Relaxed structures: R-3m Sr3P2O8(0001) on R3m MoS2(0001)

1 cell of Sr3P2O8(0001) on 3 of MoS2(0001), with [11-20] along [10-10]; the film is strained by +2.6% and +2.6% in the plane and −1.2% along its normal. The learned potential PET-MAD placed the film on the substrate, for up to three pairs of terminations. DFT then relaxed up to 6 Å on each side of the interface, with the rest of the substrate held and the rest of the film rigid, and the same atoms of each slab alone.

The interface (12 Mo, 24 O, 6 P, 24 S and 9 Sr atoms), relaxed in r2SCAN+rVV10:
75
Lattice="0 5.5037 0 -4.7663 -2.7519 0 0 0 56" pbc="T T F"
S -3.18 -1.825 6.94
S -1.591 0.926 6.94
S -0.002 3.678 6.94
Mo -3.18 0.008 8.494
Mo -0.003 0.008 8.494
Mo -1.591 2.76 8.494
S -3.179 -1.824 10.048
S -1.591 0.927 10.048
S -0.002 3.679 10.048
S -3.178 0 13.083
S 0 0 13.083
S -1.589 2.752 13.083
Mo -1.589 -0.917 14.637
Mo -3.178 1.835 14.637
Mo 0 1.835 14.637
S -3.178 0 16.192
S 0 0 16.192
S -1.589 2.752 16.192
S -1.589 -0.917 19.286
S -3.178 1.835 19.286
S 0 1.835 19.286
Mo -3.178 -1.835 20.84
Mo -1.589 0.917 20.84
Mo 0 3.669 20.84
S -1.589 -0.917 22.395
S -3.178 1.835 22.395
S 0 1.835 22.395
S -1.592 0.908 25.458
S -3.181 3.658 25.458
S -0.005 3.66 25.458
Mo -3.18 -0.011 27.011
Mo -1.594 2.742 27.011
Mo -0.004 5.495 27.01
S -1.593 0.908 28.567
S -3.182 3.658 28.568
S -0.003 3.659 28.564
Sr -1.53 4.55 31.395
O -3.843 0.213 31.706
O -4.134 -2.29 31.814
O -1.392 1.967 31.77
P -4.707 -0.935 32.29
O -1.54 -0.863 33.672
Sr -3.126 1.737 33.676
O -4.692 -0.846 33.827
P -1.536 4.578 35.203
O -2.261 0.342 35.728
O -2.277 3.3 35.669
O -0.065 4.561 35.696
Sr -4.713 -0.938 36.231
Sr -3.124 1.812 37.738
O -2.998 -0.91 38.289
O -0.777 0.314 38.29
O -0.826 3.283 38.29
P -1.534 4.564 38.805
O -3.12 1.815 40.136
Sr -4.712 -0.94 40.235
O -1.534 4.563 40.334
P -3.122 1.813 41.665
O -3.878 0.559 42.179
O -1.658 1.784 42.181
O -3.831 3.094 42.181
Sr -1.535 4.565 42.733
Sr -4.713 -0.94 44.24
O -2.396 0.535 44.77
O -4.592 1.822 44.772
O -2.381 3.08 44.775
P -3.123 1.811 45.266
O -4.716 -0.948 46.631
O -3.125 1.804 46.8
Sr -1.53 4.569 46.799
P -4.712 -0.941 48.172
O -3.256 -0.983 48.696
O -0.708 0.575 48.708
O -0.632 3.094 48.699
Sr -3.126 1.811 49.067

The strained slab of R-3m Sr3P2O8(0001) alone (24 O, 6 P and 9 Sr atoms), relaxed in r2SCAN+rVV10:
39
Lattice="0 5.5037 0 -4.7663 -2.7519 0 0 0 30.72" pbc="T T F"
Sr -1.538 4.564 6.527
O -4.053 -2.24 6.895
O -3.92 0.276 6.882
O -1.399 1.885 6.884
P -4.714 -0.941 7.419
Sr -3.122 1.802 8.802
O -1.539 4.571 8.792
O -4.717 -0.93 8.958
P -1.537 4.564 10.327
O -2.263 0.337 10.823
O -2.28 3.295 10.818
O -0.067 4.553 10.818
Sr -4.714 -0.94 11.356
Sr -3.126 1.81 12.862
O -2.999 -0.912 13.414
O -0.779 0.313 13.414
O -0.828 3.281 13.414
P -1.536 4.563 13.93
O -3.121 1.814 15.261
Sr -4.713 -0.941 15.36
O -1.535 4.562 15.459
P -3.124 1.812 16.79
O -3.88 0.557 17.304
O -1.66 1.782 17.306
O -3.833 3.093 17.306
Sr -1.537 4.564 17.858
Sr -4.714 -0.941 19.365
O -2.398 0.534 19.895
O -4.593 1.82 19.896
O -2.382 3.078 19.9
P -3.124 1.809 20.391
O -4.718 -0.949 21.756
O -3.126 1.803 21.924
Sr -1.532 4.568 21.924
P -4.713 -0.943 23.297
O -3.257 -0.984 23.821
O -0.71 0.574 23.833
O -0.633 3.092 23.824
Sr -3.127 1.81 24.192
